Relaxed surfaces of Pb3Pd3Bi4 (I-43d)

Miller indices refer to the conventional cell with roughly a = 9.9 Å. A slab's termination, or an adsorbate's site, needn't be the most stable one. Unless it was free, the lattice is the bulk crystal's, which may come from another functional.

A (110) slab (16 Bi, 12 Pb and 12 Pd atoms), relaxed in r2SCAN with the first 20 atoms held:
40
Lattice="8.7734 0 0 -2.9245 8.2716 0 0 0 27.8914" pbc="T T F"
Bi -0.059 4.136 10.812
Bi 4.327 4.136 10.812
Pb 2.193 1.551 11.707
Pd -0.731 6.721 11.707
Bi 5.381 7.61 11.957
Pd -0.731 2.068 12.603
Pb 2.193 6.204 12.603
Bi 5.381 1.407 13.248
Pd 3.656 3.619 13.498
Pb 6.58 4.653 13.498
Bi 0.995 3.391 14.393
Bi -0.468 7.526 14.393
Pb 8.042 0.517 15.289
Pd 2.193 7.755 15.289
Bi 3.919 5.542 15.539
Pb 3.656 2.068 16.184
Pd -2.193 6.204 16.184
Bi 6.844 3.474 16.83
Pd 0.731 2.585 17.08
Pb 0.731 5.687 17.08
Bi 7.451 0.153 7.396
Bi 1.819 0.854 7.461
Bi 6.052 2.955 7.592
Pb 2.122 4.236 8.404
Pd -0.171 2.388 8.661
Pd 3.785 1.995 9.112
Pb 6.558 6.165 9.066
Bi 0.894 7.429 9.464
Pd 3.801 6.752 9.695
Pb 6.352 1.281 10.233
Bi 3.012 8.198 18.022
Bi -2.205 8.205 18.254
Pd 4.905 2.424 18.708
Pb 4.746 5.249 18.916
Pd -1.296 5.553 18.955
Bi 2.176 3.139 19.441
Pd 2.128 5.993 19.451
Pb 7.626 2.623 19.809
Pb 0.447 8.221 20.091
Bi 0.246 5.147 21.211

A (110) slab (16 Bi, 12 Pb and 12 Pd atoms), relaxed in r2SCAN with the first 20 atoms held:
40
Lattice="8.7734 0 0 -2.9245 8.2716 0 0 0 27.8914" pbc="T T F"
Bi 7.451 0.153 6.146
Bi 1.819 0.854 6.211
Bi 6.052 2.955 6.342
Pb 2.122 4.236 7.154
Pd -0.171 2.388 7.411
Pb 6.558 6.165 7.816
Pd 3.785 1.995 7.862
Bi 0.894 7.429 8.214
Pd 3.801 6.752 8.445
Pb 6.352 1.281 8.983
Bi -0.059 4.136 9.562
Bi 4.327 4.136 9.562
Pb 2.193 1.551 10.457
Pd -0.731 6.721 10.457
Bi 5.381 7.61 10.707
Pd -0.731 2.068 11.353
Pb 2.193 6.204 11.353
Bi 5.381 1.407 11.998
Pd 3.656 3.619 12.248
Pb 6.58 4.653 12.248
Bi -0.485 7.617 13.074
Bi 1.017 3.238 13.178
Pb 8.062 0.297 13.961
Pd 2.271 7.73 14.061
Bi 3.915 5.366 14.601
Pb 3.483 1.847 14.939
Pd 6.606 6.101 14.914
Pb 0.612 5.566 15.248
Bi 6.757 3.323 15.563
Pd 0.599 2.204 15.855
Bi 3.152 8.019 16.734
Bi -2.253 7.913 17.087
Pd 4.937 2.175 17.429
Pd 2.292 5.481 17.445
Pd -0.991 5.268 17.512
Pb 5 4.954 17.995
Bi 2.258 2.714 18.089
Pb 7.677 2.441 18.512
Pb 0.613 7.846 18.639
Bi 0.712 4.919 19.67

A (110) slab (16 Bi, 12 Pb and 12 Pd atoms), relaxed in r2SCAN with the first 20 atoms held:
40
Lattice="8.7734 0 0 -2.9245 8.2716 0 0 0 27.8914" pbc="T T F"
Bi 0.246 5.147 5.431
Pb 0.447 8.221 6.55
Pb 7.626 2.623 6.832
Bi 2.176 3.139 7.2
Pd 2.128 5.993 7.191
Pb 4.746 5.249 7.725
Pd -1.296 5.553 7.686
Pd 4.905 2.424 7.933
Bi -2.205 8.205 8.387
Bi 3.012 8.198 8.62
Pd 0.731 2.585 9.562
Pb 0.731 5.687 9.562
Bi 6.844 3.474 9.812
Pb 3.656 2.068 10.457
Pd -2.193 6.204 10.457
Bi 3.919 5.542 11.103
Pb 8.042 0.517 11.353
Pd 2.193 7.755 11.353
Bi 0.995 3.391 12.248
Bi -0.468 7.526 12.248
Pb 6.611 4.703 13.113
Bi 5.314 1.562 13.192
Pd 3.58 3.75 13.232
Pd -0.628 2.039 14.081
Pb 2.229 6.369 14.087
Bi 5.548 7.51 14.643
Pd -0.572 6.778 15.053
Pb 2.244 1.486 15.183
Bi 0.05 4.165 15.8
Bi 4.276 4.317 15.952
Pb 6.392 1.379 16.263
Pd 3.928 6.924 16.933
Bi 1.089 7.478 17.27
Pd 3.919 2.057 17.593
Pb -2.093 6.274 17.603
Pd -0.063 2.381 17.874
Pb 2.133 4.214 18.353
Bi 6.207 3.086 18.947
Bi 7.508 0.246 19.188
Bi 1.905 0.899 19.186

A (110) slab with H added as an adsorbate (16 Bi, 1 H, 12 Pb and 12 Pd atoms), relaxed in r2SCAN with the first 20 atoms held:
41
Lattice="8.7734 0 0 -2.9245 8.2716 0 0 0 27.8914" pbc="T T F"
Bi 0.246 5.147 5.431
Pb 0.447 8.221 6.55
Pb 7.626 2.623 6.832
Bi 2.176 3.139 7.2
Pd 2.128 5.993 7.191
Pb 4.746 5.249 7.725
Pd -1.296 5.553 7.686
Pd 4.905 2.424 7.933
Bi -2.205 8.205 8.387
Bi 3.012 8.198 8.62
Pd 0.731 2.585 9.562
Pb 0.731 5.687 9.562
Bi 6.844 3.474 9.812
Pb 3.656 2.068 10.457
Pd -2.193 6.204 10.457
Bi 3.919 5.542 11.103
Pb 8.042 0.517 11.353
Pd 2.193 7.755 11.353
Bi 0.995 3.391 12.248
Bi -0.468 7.526 12.248
Pb 6.638 4.625 13.086
Pd 3.63 3.74 13.177
Bi 5.333 1.525 13.251
Pb 2.082 6.347 13.998
Pd -0.501 1.799 14.06
Bi 5.414 7.3 14.671
Pb 2.245 1.073 14.998
Pd -0.693 6.372 15.029
Bi 0.124 3.826 15.938
Bi 3.517 4.118 16.015
Pb 6.22 1.305 16.341
Pd 3.727 6.778 16.837
Bi 0.954 7.197 17.258
Pd 3.61 1.758 17.502
Pb 6.523 6.043 17.48
Pd -0.626 2.36 18.269
H 6.918 3.499 18.545
Pb 1.823 3.821 18.75
Bi 1.516 0.666 19.114
Bi 4.278 8.125 19.228
Bi 5.482 2.329 19.5

A (110) slab with H added as an adsorbate (16 Bi, 1 H, 12 Pb and 12 Pd atoms), relaxed in r2SCAN with the first 20 atoms held:
41
Lattice="8.7734 0 0 -2.9245 8.2716 0 0 0 27.8914" pbc="T T F"
Bi 7.451 0.153 6.146
Bi 1.819 0.854 6.211
Bi 6.052 2.955 6.342
Pb 2.122 4.236 7.154
Pd -0.171 2.388 7.411
Pb 6.558 6.165 7.816
Pd 3.785 1.995 7.862
Bi 0.894 7.429 8.214
Pd 3.801 6.752 8.445
Pb 6.352 1.281 8.983
Bi -0.059 4.136 9.562
Bi 4.327 4.136 9.562
Pb 2.193 1.551 10.457
Pd -0.731 6.721 10.457
Bi 5.381 7.61 10.707
Pd -0.731 2.068 11.353
Pb 2.193 6.204 11.353
Bi 5.381 1.407 11.998
Pd 3.656 3.619 12.248
Pb 6.58 4.653 12.248
Bi -0.497 7.585 13.088
Bi 1.054 3.164 13.201
Pb 8.021 0.264 13.92
Pd 2.235 7.701 14.023
Bi 3.93 5.393 14.585
Pd -2.11 6.01 14.894
Pb 3.634 1.856 14.99
Pb 0.652 5.526 15.337
Bi 6.767 3.259 15.572
Pd 0.609 2.099 15.795
Bi 2.922 7.948 16.737
Bi -2.286 7.816 16.997
Pd 5.012 2.315 17.639
Pd -1.042 5.071 17.565
Pd 2.285 5.34 17.599
Bi 2.259 2.566 18.052
Pb 4.99 5.055 18.212
Pb 7.693 2.197 18.544
Pb 0.461 7.552 18.689
H 4.988 2.468 19.247
Bi 0.633 4.658 19.762

A (110) slab (16 Bi, 12 Pb and 12 Pd atoms), relaxed in r2SCAN with the first 20 atoms held:
40
Lattice="8.7734 0 0 -2.9245 8.2716 0 0 0 27.8914" pbc="T T F"
Bi 0.246 5.147 5.431
Pb 0.447 8.221 6.55
Pb 7.626 2.623 6.832
Bi 2.176 3.139 7.2
Pd 2.128 5.993 7.191
Pb 4.746 5.249 7.725
Pd -1.296 5.553 7.686
Pd 4.905 2.424 7.933
Bi -2.205 8.205 8.387
Bi 3.012 8.198 8.62
Pd 0.731 2.585 9.562
Pb 0.731 5.687 9.562
Bi 6.844 3.474 9.812
Pb 3.656 2.068 10.457
Pd -2.193 6.204 10.457
Bi 3.919 5.542 11.103
Pb 8.042 0.517 11.353
Pd 2.193 7.755 11.353
Bi 0.995 3.391 12.248
Bi -0.468 7.526 12.248
Pb 6.667 4.621 13.079
Bi 5.327 1.551 13.224
Pd 3.633 3.749 13.163
Pb 2.098 6.35 13.992
Pd -0.491 1.799 14.097
Bi 5.423 7.266 14.668
Pb 2.213 1.063 15.076
Pd -0.694 6.403 15.062
Bi 0.188 3.885 15.867
Bi 3.582 4.127 15.997
Pb 6.252 1.225 16.247
Pd 3.794 6.761 16.903
Bi 0.993 7.171 17.285
Pd 3.689 1.754 17.534
Pb 6.504 5.977 17.551
Pd -0.32 2.144 17.947
Pb 1.887 3.759 18.713
Bi 5.906 2.79 18.965
Bi 1.683 0.552 19.153
Bi 4.345 8.256 19.216

A (110) slab with CO added as an adsorbate (16 Bi, 1 C, 1 O, 12 Pb and 12 Pd atoms), relaxed in r2SCAN with the first 20 atoms held:
42
Lattice="8.7734 0 0 -2.9245 8.2716 0 0 0 27.8914" pbc="T T F"
Bi 0.246 5.147 5.431
Pb 0.447 8.221 6.55
Pb 7.626 2.623 6.832
Bi 2.176 3.139 7.2
Pd 2.128 5.993 7.191
Pb 4.746 5.249 7.725
Pd -1.296 5.553 7.686
Pd 4.905 2.424 7.933
Bi -2.205 8.205 8.387
Bi 3.012 8.198 8.62
Pd 0.731 2.585 9.562
Pb 0.731 5.687 9.562
Bi 6.844 3.474 9.812
Pb 3.656 2.068 10.457
Pd -2.193 6.204 10.457
Bi 3.919 5.542 11.103
Pb 8.042 0.517 11.353
Pd 2.193 7.755 11.353
Bi 0.995 3.391 12.248
Bi -0.468 7.526 12.248
Pd 3.741 3.694 13.13
Pb 6.664 4.617 13.118
Bi 5.471 1.489 13.347
Pb 2.06 6.311 13.917
Pd -0.522 1.861 14.016
Bi 5.267 7.34 14.724
Pb 2.18 1.06 15.024
Pd -0.763 6.356 14.996
Bi 0.218 3.809 15.966
Bi 3.617 4.164 15.974
Pb 5.757 1.289 16.525
Pd -0.228 1.023 16.758
Pd 3.692 6.813 17.07
Bi 0.82 7.115 17.247
Pb 6.387 5.797 17.438
Pd 4.837 3.335 18.383
Bi 1.994 1.121 18.498
Bi -1.037 2.943 18.76
Pb 2.334 4.721 18.847
Bi 5.046 8.111 19.243
C 4.737 2.894 20.247
O 4.747 2.616 21.358

A (110) slab with CO added as an adsorbate (16 Bi, 1 C, 1 O, 12 Pb and 12 Pd atoms), relaxed in r2SCAN with the first 20 atoms held:
42
Lattice="8.7734 0 0 -2.9245 8.2716 0 0 0 27.8914" pbc="T T F"
Bi 7.451 0.153 6.146
Bi 1.819 0.854 6.211
Bi 6.052 2.955 6.342
Pb 2.122 4.236 7.154
Pd -0.171 2.388 7.411
Pb 6.558 6.165 7.816
Pd 3.785 1.995 7.862
Bi 0.894 7.429 8.214
Pd 3.801 6.752 8.445
Pb 6.352 1.281 8.983
Bi -0.059 4.136 9.562
Bi 4.327 4.136 9.562
Pb 2.193 1.551 10.457
Pd -0.731 6.721 10.457
Bi 5.381 7.61 10.707
Pd -0.731 2.068 11.353
Pb 2.193 6.204 11.353
Bi 5.381 1.407 11.998
Pd 3.656 3.619 12.248
Pb 6.58 4.653 12.248
Bi 1.03 3.319 13.135
Bi -0.51 7.55 13.108
Pb 7.944 0.391 13.934
Pd 2.226 7.756 14.107
Bi 3.956 5.523 14.675
Pb 3.683 1.984 14.787
Pd -2.101 5.99 14.997
Pb 0.705 5.645 15.411
Bi 6.86 3.268 15.758
Pd 0.974 2.778 15.97
Bi 1.291 0.044 16.521
Bi 5.778 0.1 16.861
Pd 2.622 5.629 17.468
Pd -0.581 4.773 17.71
Pb 5.462 5.761 17.847
Bi 3.026 2.93 17.966
Pd 5.874 2.823 18.339
Pb -0.201 2.006 18.665
Pb 0.452 7.49 18.733
Bi 1.302 4.686 19.779
C 5.585 2.683 20.235
O 5.437 2.647 21.368

A (110) slab (16 Bi, 12 Pb and 12 Pd atoms), relaxed in r2SCAN with the first 20 atoms held:
40
Lattice="8.7734 0 0 -2.9245 8.2716 0 0 0 27.8914" pbc="T T F"
Bi 0.246 5.147 5.431
Pb 0.447 8.221 6.55
Pb 7.626 2.623 6.832
Bi 2.176 3.139 7.2
Pd 2.128 5.993 7.191
Pb 4.746 5.249 7.725
Pd -1.296 5.553 7.686
Pd 4.905 2.424 7.933
Bi -2.205 8.205 8.387
Bi 3.012 8.198 8.62
Pd 0.731 2.585 9.562
Pb 0.731 5.687 9.562
Bi 6.844 3.474 9.812
Pb 3.656 2.068 10.457
Pd -2.193 6.204 10.457
Bi 3.919 5.542 11.103
Pb 8.042 0.517 11.353
Pd 2.193 7.755 11.353
Bi 0.995 3.391 12.248
Bi -0.468 7.526 12.248
Pd 3.692 3.731 13.162
Pb 6.731 4.666 13.204
Bi 5.477 1.573 13.256
Pb 2.069 6.456 13.966
Pd -0.555 2.009 14.105
Bi 5.401 7.48 14.712
Pb 2.259 1.194 14.927
Pd -0.665 6.492 15.044
Bi 3.436 4.318 15.964
Bi 0.189 3.883 16.071
Pb 5.95 1.42 16.402
Pd -0.018 1.085 16.853
Pd 3.789 7.023 16.953
Bi 0.997 7.196 17.358
Pb 6.501 5.917 17.479
Pd 4.994 3.45 18.034
Bi 2.646 1.676 18.17
Bi 7.629 2.953 18.87
Pb 3.183 5.326 19.174
Bi 5.156 8.128 19.236

A (110) slab with H added as an adsorbate (16 Bi, 1 H, 12 Pb and 12 Pd atoms), relaxed in r2SCAN with the first 20 atoms held:
41
Lattice="8.7734 0 0 -2.9245 8.2716 0 0 0 27.8914" pbc="T T F"
Bi 0.246 5.147 5.431
Pb 0.447 8.221 6.55
Pb 7.626 2.623 6.832
Bi 2.176 3.139 7.2
Pd 2.128 5.993 7.191
Pb 4.746 5.249 7.725
Pd -1.296 5.553 7.686
Pd 4.905 2.424 7.933
Bi -2.205 8.205 8.387
Bi 3.012 8.198 8.62
Pd 0.731 2.585 9.562
Pb 0.731 5.687 9.562
Bi 6.844 3.474 9.812
Pb 3.656 2.068 10.457
Pd -2.193 6.204 10.457
Bi 3.919 5.542 11.103
Pb 8.042 0.517 11.353
Pd 2.193 7.755 11.353
Bi 0.995 3.391 12.248
Bi -0.468 7.526 12.248
Pd 3.675 3.75 13.199
Pb 6.701 4.668 13.185
Bi 5.458 1.584 13.268
Pb 2.084 6.418 13.947
Pd -0.575 1.979 14.094
Bi 5.374 7.43 14.72
Pb 2.237 1.201 14.884
Pd -0.649 6.492 15.006
Bi 0.192 3.879 16.022
Bi 3.44 4.291 16.036
Pb 5.953 1.406 16.411
Pd -0.011 1.029 16.832
Pd 3.786 6.973 17.06
Bi 0.955 7.264 17.283
Pb 6.538 5.953 17.46
Pd 5.07 3.422 18.129
Bi 2.528 1.68 18.17
Bi 7.733 2.924 18.824
Pb 3.071 5.239 19.238
Bi 5.185 8.109 19.263
H 4.973 4.162 19.606
